Relaxed point defects in SiN3Ga3C (P3m1)

Each is one defect in a periodic cell, named by the atoms that it adds and removes. Nearby atoms may have rearranged, and its site needn't be the most stable one. Unless it was free, the lattice is the bulk crystal's, which may come from another functional.

Ga in place of one N atom (C12Ga37N35Si12, charge -1, atomic moments summing to 0.8 μB), loosely relaxed in r2SCAN+rVV10:
96
Lattice="0 0 10.2995 9.4241 5.441 0 0 10.882 0" pbc="T T T"
Si 4.719 2.736 0.006
Si 0.004 5.457 0.006
Si 3.146 5.463 0.003
Si 6.284 5.457 0.003
Si 1.575 8.178 0.004
Si 4.711 8.179 0.005
Si 3.144 10.901 0.001
Si 6.286 10.899 0.004
Si 7.854 13.614 0.003
N 1.652 2.783 1.682
N 7.782 8.215 1.686
N 9.421 16.248 1.684
N 4.723 2.741 1.809
N 0.001 5.442 1.816
N 3.152 5.464 1.804
N 6.293 5.463 1.811
N 1.569 8.175 1.808
N 4.707 8.184 1.806
N 3.129 10.906 1.812
N 6.28 10.896 1.808
N 7.856 13.607 1.803
Ga 0.005 1.824 2.164
Ga 3.125 1.849 2.507
Ga 1.582 4.528 2.508
Ga 4.72 4.556 2.5
Ga 7.872 4.553 2.501
Ga 0 7.259 2.5
Ga 3.141 7.274 2.495
Ga 6.3 7.285 2.501
Ga 1.545 10.004 2.503
Ga 4.701 9.997 2.499
Ga 7.852 9.96 2.503
Ga 6.285 12.708 2.495
Ga 0.026 1.841 4.35
N 4.731 4.562 4.415
N 1.651 4.664 4.417
N 3.13 7.299 4.404
N 6.163 7.279 4.417
N 1.56 9.943 4.427
N 4.677 10.008 4.415
N 7.808 10.015 4.427
N 3.248 12.737 4.42
N 6.284 12.686 4.404
N 9.419 12.68 4.416
N 7.785 15.307 4.413
Ga 4.775 2.76 5.108
Ga 0.009 5.415 5.096
Ga 3.2 5.515 5.107
Ga 6.303 5.468 5.093
Ga 1.558 8.136 5.106
Ga 4.644 8.215 5.111
Ga 3.101 10.932 5.094
Ga 6.235 10.91 5.106
Ga 7.841 13.535 5.112
Ga 1.756 2.874 5.209
Ga 7.641 8.229 5.24
Ga 9.339 16.128 5.228
N 4.744 2.748 7.027
N 0.005 5.457 7.017
N 3.17 5.478 7.025
N 6.287 5.46 7.013
N 1.575 8.161 7.024
N 4.699 8.192 7.028
N 3.145 10.902 7.014
N 6.272 10.907 7.024
N 7.858 13.596 7.029
N 1.65 2.784 7.133
N 7.8 8.209 7.133
N -0.001 10.833 7.13
Ga 0.019 1.837 7.665
Ga 7.819 4.521 7.749
Ga 1.59 4.6 7.746
Ga 4.721 4.553 7.734
Ga 0.006 7.265 7.736
Ga 3.144 7.276 7.744
Ga 6.242 7.254 7.75
Ga 1.606 9.967 7.74
Ga 4.711 9.998 7.735
Ga 7.852 10.034 7.744
Ga 3.191 12.703 7.743
Ga 6.288 12.71 7.745
C 0.005 1.83 9.73
C 7.829 4.533 9.746
C 1.576 4.585 9.747
C 6.256 7.257 9.747
C 1.597 9.976 9.742
C 7.855 10.02 9.746
C 3.175 12.699 9.745
C 4.713 4.549 9.766
C 0.004 7.272 9.767
C 3.143 7.274 9.768
C 4.716 9.991 9.767
C 6.285 12.71 9.77
Si 1.609 2.757 10.217
Si 7.827 8.194 10.217
Si 0.002 10.862 10.218

Ga in place of one N atom (C12Ga37N35Si12, charge -3, atomic moments summing to 0.7 μB), loosely relaxed in r2SCAN+rVV10:
96
Lattice="0 0 10.2995 9.4241 5.441 0 0 10.882 0" pbc="T T T"
Si 1.566 2.701 0.001
Si 3.136 5.412 0.006
Si 4.734 8.138 0.003
Si 1.603 8.156 0.007
N 7.887 13.3 1.634
Ga 9.012 15.088 1.736
N 1.589 2.715 1.785
N 0.037 5.405 1.784
N 3.12 5.384 1.803
N 6.067 5.5 1.752
N 1.703 8.043 1.787
N 4.739 8.166 1.806
N 7.881 8.222 1.756
N 3.22 10.87 1.791
N 6.289 10.859 1.796
N 4.724 13.573 1.792
Ga 0.029 1.484 2.455
Ga 1.559 4.479 2.484
Ga 4.677 4.495 2.488
Ga 0.078 7.218 2.474
Ga 3.211 7.196 2.49
Ga 6.338 7.304 2.486
Ga 4.735 9.964 2.488
Ga 7.885 9.971 2.464
Ga 3.124 12.671 2.472
Ga 6.319 12.698 2.459
Ga 1.576 10.138 2.636
Ga 7.66 5.286 2.972
N 3.162 1.827 4.403
N 1.574 4.54 4.407
N 4.693 4.538 4.415
N 3.162 7.242 4.417
N 0.009 7.253 4.4
N 4.726 9.996 4.409
N 7.863 9.98 4.393
N 6.292 12.699 4.386
N 0.034 1.847 4.498
N 6.236 7.309 4.451
N 1.651 9.969 4.58
N 7.76 4.585 4.755
Ga 1.586 2.726 5.106
Ga 0.003 5.436 5.088
Ga 3.128 5.44 5.103
Ga 1.59 8.148 5.097
Ga 4.688 8.201 5.125
Ga 7.868 8.153 5.086
Ga 3.191 10.915 5.138
Ga 6.304 10.883 5.079
Ga 4.729 13.609 5.087
Ga 7.858 13.607 5.081
Ga 0.034 0.021 5.158
Ga 6.172 5.513 5.212
N 1.603 2.723 7.025
N 4.721 2.725 7.003
N 0.009 5.421 6.998
N 3.131 5.434 7.017
N 1.59 8.133 7.011
N 4.7 8.178 7.038
N 7.842 8.163 7.014
N 3.19 10.907 7.038
N 6.29 10.867 6.995
N 7.862 13.55 7.003
N 6.206 5.482 7.084
N 0.017 10.874 7.071
Ga 0.006 1.822 7.71
Ga 1.568 4.524 7.733
Ga 7.812 4.515 7.654
Ga 0.023 7.239 7.707
Ga 3.149 7.243 7.744
Ga 1.612 9.96 7.701
Ga 4.727 9.978 7.749
Ga 7.861 9.972 7.717
Ga 3.155 12.701 7.746
Ga 6.279 12.677 7.702
Ga 4.683 4.523 7.755
Ga 6.277 7.281 7.758
C 7.766 15.356 9.627
C 0.001 1.827 9.704
C 1.569 4.517 9.746
C 0.039 7.232 9.7
C 1.632 9.954 9.679
C 7.862 9.981 9.73
C 6.244 12.648 9.702
C 4.681 4.5 9.751
C 3.173 7.221 9.752
C 6.298 7.246 9.758
C 4.728 9.947 9.759
C 3.141 12.675 9.759
Si 7.84 13.516 10.204
Si 9.407 16.281 10.165
Si 0.013 5.436 10.279
Si 6.261 5.41 10.286
Si 7.871 8.165 10.292
Si 3.15 10.855 10.291
Si 6.288 10.859 10.294
Si 4.708 13.579 10.284

Ga in place of one C atom (C11Ga37N36Si12, charge -1), relaxed in r2SCAN+rVV10:
96
Lattice="0 0 10.2995 9.4241 5.441 0 0 10.882 0" pbc="T T T"
Si 3.178 5.478 -0.001
Si 1.586 8.11 0
Si 4.664 8.176 -0.001
Si 6.246 10.921 -0.001
Si 4.763 13.616 0
Si 7.841 13.555 -0.001
Si 1.762 2.831 0.057
Si 7.664 8.275 0.055
Si 0.004 10.661 0.056
N 0.001 5.436 1.806
N 6.289 5.444 1.805
N 3.165 5.457 1.813
N 1.576 8.132 1.813
N 4.689 8.173 1.813
N 3.138 10.884 1.806
N 6.26 10.9 1.813
N 4.738 13.615 1.813
N 7.851 13.574 1.813
N 1.646 2.763 1.875
N 7.782 8.205 1.873
N 0.002 10.795 1.875
Ga 0.001 1.812 2.373
Ga 4.719 4.538 2.508
Ga 1.585 4.57 2.509
Ga 0.001 7.248 2.508
Ga 6.246 7.249 2.508
Ga 3.144 7.254 2.523
Ga 1.597 9.943 2.509
Ga 4.707 9.978 2.508
Ga 7.84 10.012 2.508
Ga 3.18 12.689 2.509
Ga 6.282 12.697 2.523
Ga 7.83 15.385 2.508
N 0 1.811 4.343
N 4.71 4.534 4.428
N 7.822 4.516 4.412
N 1.57 4.571 4.413
N 6.251 7.238 4.412
N 0 7.26 4.428
N 3.142 7.255 4.435
N 1.604 9.956 4.413
N 4.715 9.975 4.428
N 7.853 10.012 4.413
N 3.174 12.679 4.413
N 6.282 12.697 4.435
Ga 1.589 2.73 5.012
Ga 7.836 8.172 5.011
Ga 0.001 10.857 5.012
Ga 4.716 2.725 5.126
Ga 0 5.446 5.128
Ga 3.144 5.443 5.128
Ga 6.281 5.441 5.129
Ga 1.572 8.158 5.127
Ga 4.709 8.165 5.125
Ga 3.145 10.882 5.129
Ga 6.28 10.884 5.127
Ga 7.853 13.6 5.127
N 1.627 2.753 6.905
N 7.797 8.195 6.903
N 0.002 10.814 6.905
N 4.72 2.727 7.037
N 0.001 5.43 7.045
N 3.152 5.444 7.038
N 6.293 5.447 7.045
N 1.572 8.149 7.037
N 4.705 8.168 7.036
N 3.132 10.888 7.045
N 6.273 10.887 7.037
N 7.855 13.591 7.037
Ga 9.423 7.252 7.444
Ga 3.125 1.832 7.736
Ga 1.577 4.511 7.735
Ga 4.721 4.538 7.746
Ga 0.001 7.245 7.746
Ga 3.144 7.254 7.744
Ga 6.298 7.274 7.734
Ga 1.549 9.976 7.735
Ga 4.703 9.979 7.746
Ga 7.846 9.953 7.734
Ga 6.281 12.696 7.744
Ga 7.876 15.418 7.735
Ga 0.001 1.814 9.641
C 4.726 4.543 9.772
C 1.63 4.613 9.77
C 0 7.239 9.772
C 3.143 7.254 9.765
C 6.186 7.27 9.769
C 1.61 9.881 9.771
C 4.698 9.984 9.771
C 7.791 10.056 9.77
C 3.24 12.708 9.771
C 6.282 12.698 9.765
C 7.818 15.326 9.77
Si 0 5.433 10.294
Si 6.293 5.447 10.294
Si 3.135 10.887 10.294

Ga in place of one Si atom (C12Ga37N36Si11, charge -1), relaxed in r2SCAN+rVV10:
96
Lattice="0 0 10.2995 9.4241 5.441 0 0 10.882 0" pbc="T T T"
N 1.57 2.725 1.806
N 4.709 2.718 1.809
N 0 5.444 1.809
N 3.141 5.44 1.81
N 6.278 5.437 1.805
N 1.576 8.159 1.803
N 4.714 8.16 1.805
N 7.855 8.167 1.803
N 3.146 10.878 1.805
N 6.283 10.882 1.81
N 7.848 13.6 1.806
N 0 0 1.94
Ga 3.133 1.809 2.492
Ga 1.569 4.533 2.498
Ga 4.712 4.533 2.497
Ga 7.859 4.538 2.506
Ga 9.423 7.247 2.506
Ga 0 7.263 2.49
Ga 3.142 7.255 2.494
Ga 6.289 7.251 2.488
Ga 1.564 9.978 2.505
Ga 4.711 9.973 2.496
Ga 7.854 9.974 2.497
Ga 6.282 12.696 2.498
N -0.001 1.827 4.435
N 3.14 1.814 4.414
N 1.569 4.537 4.417
N 4.708 4.531 4.417
N 7.841 4.527 4.435
N 3.143 7.252 4.414
N 6.282 7.254 4.41
N 1.581 9.968 4.434
N 4.714 9.974 4.416
N 7.853 9.979 4.416
N 6.278 12.694 4.417
N 9.423 12.695 4.412
Ga 0 0 5.106
Ga 1.572 2.723 5.111
Ga 4.709 2.719 5.11
Ga 3.141 5.441 5.108
Ga 6.279 5.441 5.109
Ga 1.572 8.158 5.108
Ga 4.713 8.16 5.104
Ga 7.85 8.164 5.108
Ga 3.144 10.882 5.11
Ga 6.282 10.882 5.109
Ga 9.423 10.884 5.109
Ga 7.852 13.599 5.11
N -0.001 0.001 7.033
N 1.581 2.728 7.022
N 4.714 2.721 7.029
N -0.001 5.438 7.027
N 3.141 5.44 7.023
N 6.271 5.446 7.02
N 1.572 8.149 7.018
N 4.709 8.162 7.022
N 7.842 8.169 7.019
N 3.152 10.888 7.021
N 6.282 10.881 7.024
N 7.853 13.59 7.021
Ga 3.14 1.813 7.738
Ga 1.57 4.536 7.739
Ga 4.709 4.535 7.738
Ga 7.841 4.527 7.732
Ga 0 7.254 7.737
Ga 3.141 7.253 7.736
Ga 6.281 7.255 7.735
Ga 9.422 7.268 7.732
Ga 1.581 9.968 7.731
Ga 4.712 9.973 7.737
Ga 7.851 9.976 7.738
Ga 6.282 12.693 7.739
C -0.001 1.928 9.722
C 7.752 4.476 9.722
C 1.671 9.919 9.72
C 3.134 1.81 9.767
C 4.689 4.528 9.767
C 1.575 4.556 9.768
C 3.155 7.238 9.765
C 6.288 7.25 9.764
C 0 7.26 9.766
C 4.733 9.967 9.766
C 7.845 9.997 9.767
C 6.268 12.679 9.767
Ga -0.001 -0.001 10.252
Si 1.556 2.737 10.286
Si 3.142 5.441 10.296
Si 6.274 5.421 10.286
Si 1.591 8.166 10.283
Si 4.72 8.154 10.291
Si 7.866 8.177 10.284
Si 3.149 10.862 10.286
Si 6.282 10.882 10.296
Si 9.422 10.89 10.295
Si 4.706 13.597 10.295
Si 7.834 13.606 10.287

Si in place of one N atom (C12Ga36N35Si13, charge +1, atomic moments summing to 1.3 μB), loosely relaxed in r2SCAN+rVV10:
96
Lattice="0 0 10.2995 9.4241 5.441 0 0 10.882 0" pbc="T T T"
Si 1.6 2.742 0.016
Si 0.003 5.443 0.003
Si 3.145 5.441 0.004
Si 6.255 5.454 0.019
Si 1.579 8.128 0.016
Si 4.716 8.161 0.003
Si 7.828 8.183 0.017
Si 3.175 10.895 0.016
Si 6.285 10.882 0.005
Si 4.714 13.602 0.004
Si 7.852 13.569 0.019
N 0.004 0.001 1.795
N 1.604 2.74 1.805
N 4.716 2.722 1.81
N 0.003 5.44 1.809
N 3.144 5.44 1.808
N 6.254 5.459 1.807
N 1.574 8.126 1.804
N 4.713 8.163 1.808
N 7.825 8.181 1.805
N 3.176 10.899 1.804
N 6.285 10.883 1.808
N 7.855 13.567 1.807
Ga 0.003 1.855 2.417
Ga 1.608 9.955 2.417
Ga 7.823 15.398 2.419
Ga 1.574 4.546 2.508
Ga 4.705 4.53 2.508
Ga 0.003 7.248 2.516
Ga 3.152 7.248 2.506
Ga 6.278 7.259 2.516
Ga 4.724 9.971 2.507
Ga 7.854 9.986 2.507
Ga 3.149 12.698 2.516
Ga 6.276 12.69 2.509
N 0.002 1.877 4.313
N 7.807 4.507 4.317
N 1.626 9.945 4.313
N 3.135 1.81 4.432
N 1.571 4.545 4.421
N 4.707 4.528 4.422
N 0.002 7.265 4.431
N 3.154 7.252 4.419
N 6.293 7.25 4.431
N 4.722 9.969 4.42
N 7.858 9.987 4.42
N 6.275 12.694 4.422
Ga 0.007 0.004 4.78
Ga 1.56 2.725 5.089
Ga 4.707 2.717 5.109
Ga 3.144 5.442 5.098
Ga 6.29 5.429 5.089
Ga 0.002 5.45 5.108
Ga 1.583 8.171 5.086
Ga 4.721 8.158 5.106
Ga 7.868 8.166 5.086
Ga 3.14 10.869 5.088
Ga 6.286 10.883 5.098
Ga 7.847 13.614 5.089
Si 0.002 0.001 6.981
N 1.589 2.765 7.02
N 3.145 5.444 7.013
N 6.241 5.436 7.019
N 0.004 5.454 7.027
N 1.603 8.122 7.016
N 4.726 8.157 7.025
N 7.834 8.208 7.017
N 3.189 10.875 7.019
N 6.287 10.88 7.013
N 4.703 13.596 7.028
N 7.829 13.567 7.02
Ga 3.135 1.809 7.732
Ga 4.669 4.516 7.736
Ga 1.583 4.587 7.736
Ga 3.186 7.224 7.736
Ga 0.003 7.263 7.731
Ga 6.291 7.251 7.731
Ga 4.763 9.957 7.735
Ga 7.85 10.028 7.736
Ga 6.246 12.665 7.736
Ga 7.606 4.39 7.879
Ga 9.422 7.551 7.874
Ga 1.825 9.826 7.873
C 3.143 1.814 9.756
C 0.001 1.852 9.833
C 1.574 4.544 9.76
C 4.707 4.531 9.76
C 3.152 7.249 9.759
C 0.002 7.255 9.756
C 6.285 7.254 9.755
C 1.605 9.956 9.833
C 4.722 9.972 9.759
C 7.854 9.985 9.76
C 6.278 12.691 9.76
C 7.823 15.397 9.837
Si 0.004 10.883 10.289

Si in place of one N atom (C12Ga36N35Si13, charge +3), loosely relaxed in r2SCAN+rVV10:
96
Lattice="0 0 10.2995 9.4241 5.441 0 0 10.882 0" pbc="T T T"
Si 0.001 0.008 0.049
Si 1.591 2.718 0.016
Si 4.715 2.733 0
Si 0.001 5.409 0.028
Si 6.223 5.471 0.042
Si 1.583 8.131 0.027
Si 7.833 8.158 0.016
Si 3.203 10.912 0.042
Si 7.844 13.572 0.027
N 1.571 2.708 1.813
N 4.719 2.726 1.801
N 0.001 5.422 1.819
N 3.131 5.429 1.797
N 6.229 5.469 1.811
N 1.576 8.126 1.808
N 7.855 8.148 1.813
N 4.708 8.167 1.8
N 0 10.873 1.828
N 3.197 10.909 1.811
N 6.295 10.871 1.798
N 7.85 13.567 1.808
Ga 7.8 4.525 2.395
Ga 1.625 9.966 2.395
Ga 0.001 1.81 2.503
Ga 3.15 1.824 2.51
Ga 1.571 4.521 2.504
Ga 4.693 4.53 2.51
Ga 0.001 7.234 2.487
Ga 3.16 7.233 2.485
Ga 6.274 7.266 2.51
Ga 4.732 9.97 2.51
Ga 7.854 9.962 2.503
Ga 6.265 12.674 2.487
N 7.748 4.506 4.278
N 1.675 9.947 4.278
N -0.001 1.743 4.437
N 1.558 4.503 4.423
N 4.694 4.524 4.425
N 0.001 7.237 4.413
N 3.169 7.219 4.407
N 6.281 7.253 4.423
N 7.865 9.944 4.423
N 4.729 9.965 4.425
N 3.142 12.693 4.425
N 6.255 12.66 4.411
Ga 0 10.748 4.833
Ga 1.617 8.151 4.948
Ga 7.81 13.591 4.95
Ga 1.563 2.685 5.095
Ga 4.705 2.718 5.093
Ga 0 5.417 5.092
Ga 3.126 5.416 5.091
Ga 6.267 5.438 5.065
Ga 7.861 8.126 5.094
Ga 4.719 8.159 5.091
Ga 3.157 10.878 5.067
Ga 6.298 10.855 5.093
Si -0.001 9.41 6.706
N 1.567 2.685 7.023
N 4.744 2.755 7.015
N 3.098 5.478 7.014
N 6.254 5.483 7.006
N 7.856 8.123 7.022
N 4.68 8.197 7.012
N 1.427 8.305 6.975
N 9.423 10.85 7.016
N 3.168 10.921 7.008
N 6.326 10.912 7.016
N 8.001 13.743 6.975
Ga 3.177 1.852 7.739
Ga 1.57 4.518 7.745
Ga 4.67 4.56 7.732
Ga 3.16 7.266 7.742
Ga 6.244 7.294 7.737
Ga 4.756 10.001 7.732
Ga 7.853 9.957 7.746
Ga 6.265 12.706 7.744
Ga 0 7.094 7.841
Ga 9.423 7.391 7.826
Ga 7.605 4.657 7.995
Ga 1.82 10.093 7.996
C 4.702 4.539 9.75
C 3.133 7.256 9.748
C 4.723 9.981 9.749
C 6.292 12.697 9.749
C 0 1.802 9.793
C 1.564 4.522 9.762
C 0.001 7.241 9.792
C 6.272 7.259 9.755
C 7.859 9.962 9.763
C 3.152 12.701 9.757
C 7.824 4.535 9.889
C 1.6 9.976 9.891
Si 3.131 5.431 10.295
Si 4.71 8.174 10.298
Si 6.294 10.872 10.296

Si in place of one N atom (C12Ga36N35Si13, charge +5), loosely relaxed in r2SCAN+rVV10:
96
Lattice="0 0 10.2995 9.4241 5.441 0 0 10.882 0" pbc="T T T"
Si 0.001 0.02 0.02
Si 1.599 2.728 0.014
Si 4.711 2.735 0.004
Si 0 5.4 0.04
Si 3.132 5.432 0.001
Si 6.232 5.476 0.047
Si 1.579 8.134 0.035
Si 4.714 8.176 0.003
Si 7.826 8.167 0.013
Si 3.194 10.917 0.047
Si 6.292 10.873 0.001
Si 7.847 13.575 0.035
N 0 0.006 1.816
N 1.577 2.718 1.806
N 4.714 2.724 1.799
N 0 5.42 1.825
N 3.138 5.438 1.797
N 6.261 5.452 1.826
N 1.576 8.151 1.822
N 4.712 8.165 1.798
N 7.849 8.157 1.805
N 3.164 10.894 1.825
N 6.288 10.878 1.796
N 7.849 13.592 1.824
Ga 7.83 4.537 2.441
Ga 1.594 9.978 2.439
Ga 0.001 1.844 2.473
Ga 3.147 1.827 2.504
Ga 1.577 4.529 2.5
Ga 4.696 4.527 2.501
Ga 0 7.229 2.474
Ga 3.168 7.238 2.475
Ga 6.277 7.267 2.503
Ga 4.729 9.968 2.5
Ga 7.847 9.969 2.5
Ga 6.256 12.677 2.476
N 0 1.826 4.42
N 3.136 1.812 4.419
N 1.572 4.528 4.417
N 4.711 4.522 4.416
N 7.824 4.52 4.393
N 3.186 7.226 4.403
N 6.288 7.252 4.418
N 1.598 9.962 4.39
N 4.713 9.963 4.414
N 7.854 9.967 4.416
N 6.237 12.664 4.405
N 9.422 12.68 4.412
Ga -0.001 0.02 4.829
Ga 1.63 8.107 4.914
Ga 7.792 13.546 4.916
Ga 1.585 2.725 5.089
Ga 4.695 2.723 5.094
Ga 0.001 5.409 5.085
Ga 3.143 5.418 5.082
Ga 6.253 5.452 5.072
Ga 4.731 8.164 5.092
Ga 7.84 8.165 5.088
Ga 3.171 10.893 5.071
Ga 6.283 10.855 5.082
Si 0.002 9.253 6.701
N 1.581 2.691 7.013
N 4.74 2.746 7.016
N -0.001 5.384 7.009
N 3.099 5.466 7.004
N 6.215 5.483 6.997
N 7.844 8.126 7.012
N 4.685 8.189 7.014
N 1.408 8.274 6.976
N 3.207 10.923 6.997
N 6.326 10.899 7.004
N 8.023 13.713 6.975
Ga 3.171 1.846 7.748
Ga 1.58 4.521 7.747
Ga 4.638 4.545 7.739
Ga 6.251 7.287 7.747
Ga 4.787 9.986 7.738
Ga 7.843 9.959 7.746
Ga 0 2.071 7.832
Ga 3.207 7.218 7.752
Ga 6.215 12.654 7.754
Ga 0 7.017 7.892
Ga 7.454 4.554 7.97
Ga 1.971 9.996 7.971
C 3.129 7.264 9.748
C 0.001 1.81 9.775
C 1.567 4.528 9.759
C 4.707 4.543 9.755
C 7.843 4.537 9.839
C 0 7.238 9.817
C 6.271 7.258 9.757
C 1.581 9.979 9.84
C 4.716 9.983 9.753
C 7.856 9.968 9.759
C 3.152 12.7 9.759
C 6.294 12.704 9.75

Si in place of one N atom (C12Ga36N35Si13, charge -1), loosely relaxed in r2SCAN+rVV10:
96
Lattice="0 0 10.2995 9.4241 5.441 0 0 10.882 0" pbc="T T T"
Si 4.717 2.74 0.004
Si 0 5.457 0.003
Si 3.143 5.46 0.002
Si 6.285 5.46 0.002
Si 1.573 8.175 0.002
Si 4.708 8.179 0.003
Si 3.142 10.899 0.003
Si 6.282 10.903 0.001
Si 7.853 13.616 0.003
N 1.633 2.772 1.704
N 7.791 8.215 1.703
N 0.001 10.826 1.709
N 4.72 2.744 1.806
N 0.001 5.444 1.813
N 3.151 5.46 1.804
N 6.296 5.465 1.811
N 1.569 8.169 1.804
N 4.705 8.185 1.805
N 3.129 10.906 1.812
N 6.274 10.902 1.803
N 7.857 13.61 1.805
Ga 9.423 7.271 2.213
Ga 3.131 1.846 2.507
Ga 1.579 4.534 2.506
Ga 4.723 4.558 2.501
Ga 7.871 4.551 2.507
Ga 0.001 7.26 2.502
Ga 3.141 7.27 2.497
Ga 6.293 7.287 2.505
Ga 1.554 9.991 2.508
Ga 4.703 9.998 2.501
Ga 7.846 9.976 2.506
Ga 6.284 12.712 2.497
N 1.64 4.635 4.419
N 4.74 4.565 4.416
N 0 7.241 4.417
N 3.143 7.27 4.404
N 6.174 7.288 4.418
Si 9.422 7.276 4.393
N 1.611 9.886 4.421
N 4.685 10.007 4.416
N 7.784 10.081 4.418
N 3.251 12.73 4.419
N 6.283 12.714 4.405
N 7.815 15.332 4.421
Ga 4.774 2.767 5.11
Ga 0.001 5.418 5.094
Ga 3.198 5.495 5.108
Ga 6.318 5.479 5.093
Ga 1.577 8.109 5.109
Ga 4.652 8.209 5.108
Ga 3.107 10.919 5.095
Ga 6.226 10.937 5.108
Ga 7.849 13.552 5.11
Ga 1.752 2.84 5.188
Ga 7.673 8.284 5.186
Ga 0.002 10.691 5.188
N 4.732 2.747 7.029
N 0.001 5.453 7.016
N 3.161 5.467 7.026
N 6.288 5.459 7.015
N 1.573 8.155 7.028
N 4.694 8.188 7.028
N 3.138 10.9 7.016
N 6.264 10.91 7.026
N 7.854 13.597 7.028
N 1.63 2.769 7.108
N 7.796 8.212 7.105
N 0.002 10.832 7.109
Ga -0.001 1.83 7.664
Ga 7.828 4.525 7.741
Ga 1.579 4.584 7.74
Ga 4.721 4.555 7.734
Ga 0.001 7.26 7.734
Ga 3.142 7.269 7.744
Ga 6.249 7.261 7.739
Ga 1.597 9.965 7.741
Ga 4.704 9.995 7.734
Ga 7.845 10.026 7.739
Ga 3.177 12.701 7.742
Ga 6.283 12.712 7.745
C 0 1.831 9.734
C 7.834 4.537 9.75
C 1.572 4.576 9.748
C 6.256 7.262 9.746
C 1.592 9.977 9.749
C 7.851 10.019 9.746
C 3.168 12.702 9.749
C 4.713 4.552 9.766
C 0 7.272 9.765
C 3.141 7.27 9.767
C 4.712 9.992 9.766
C 6.283 12.714 9.768
Si 1.6 2.753 10.229
Si 7.825 8.195 10.227
Si 0.002 10.868 10.233

Si in place of one N atom (C12Ga36N35Si13, charge -3), loosely relaxed in r2SCAN+rVV10:
96
Lattice="0 0 10.2995 9.4241 5.441 0 0 10.882 0" pbc="T T T"
Si 6.275 5.439 0.006
Si 4.714 8.152 0.007
Si 3.152 10.872 0.01
Si 6.307 10.865 0.034
Si 4.722 13.588 0.018
Si 7.851 13.615 0.008
N 1.672 2.732 1.662
N 7.808 8.123 1.728
N 0.012 10.808 1.734
N 9.394 10.976 1.706
N 6.271 5.441 1.809
N 3.164 5.453 1.766
N 1.581 8.14 1.776
N 4.704 8.158 1.807
N 3.154 10.873 1.806
N 6.34 10.851 1.831
N 4.739 13.597 1.812
N 7.846 13.625 1.808
Ga 1.518 4.571 2.329
Ga 3.125 1.826 2.518
Ga 4.704 4.526 2.499
Ga 7.866 4.566 2.514
Ga 3.141 7.247 2.505
Ga 6.298 7.267 2.506
Ga 1.574 9.959 2.481
Ga 4.744 9.981 2.505
Ga 6.304 12.669 2.514
Ga 9.417 12.719 2.49
Ga 0.006 1.752 2.561
Ga 8.027 9.859 2.617
Si 0.468 3.318 4.155
N 1.481 4.868 4.265
N 4.693 4.57 4.416
N 7.867 4.612 4.428
N 3.156 7.266 4.417
N 6.254 7.287 4.422
N 1.569 9.886 4.365
N 4.686 9.962 4.418
N 3.333 12.612 4.403
N 6.291 12.792 4.423
N 9.369 12.792 4.403
N 7.652 10.152 4.515
Ga 0.074 0.201 5.08
Ga 4.724 2.768 5.112
Ga 3.098 5.444 5.088
Ga 6.287 5.486 5.095
Ga 1.561 8.142 5.083
Ga 4.713 8.176 5.106
Ga 7.881 8.187 5.14
Ga 3.102 10.815 5.09
Ga 6.141 11 5.149
Ga 9.273 11.026 5.121
Ga 7.84 13.705 5.108
Ga 1.61 2.004 5.402
N 4.723 2.726 7.035
N 3.131 5.442 7.012
N 6.25 5.437 7.018
N 1.566 8.15 7.006
N 4.7 8.16 7.028
N 3.151 10.842 7.033
N 9.403 10.904 7.026
N 7.827 13.599 7.025
N 7.808 8.161 7.086
N 6.231 10.908 7.066
N 9.362 16.259 7.097
N 1.628 2.684 7.215
Ga 1.557 4.528 7.692
Ga 4.691 4.532 7.728
Ga 7.808 4.522 7.747
Ga 6.257 7.242 7.738
Ga 9.396 7.22 7.737
Ga 3.131 7.254 7.714
Ga 1.545 9.972 7.714
Ga 7.82 9.981 7.711
Ga 9.408 12.722 7.718
Ga 4.705 9.956 7.765
Ga 3.204 12.648 7.775
Ga 6.278 12.702 7.763
C 1.564 4.556 9.723
C 6.262 7.238 9.749
C 9.42 7.24 9.749
C 3.143 7.254 9.74
C 1.586 9.967 9.745
C 7.852 9.973 9.729
C 9.416 12.723 9.724
C 4.709 4.521 9.756
C 7.827 4.53 9.764
C 4.723 9.961 9.788
C 3.19 12.663 9.756
C 6.293 12.689 9.785
Si 1.597 2.709 10.221
Si 9.406 10.905 10.244
Si 3.142 5.442 10.27
Si 7.849 8.149 10.277
Si 1.573 8.158 10.278
Si 9.423 16.311 10.27
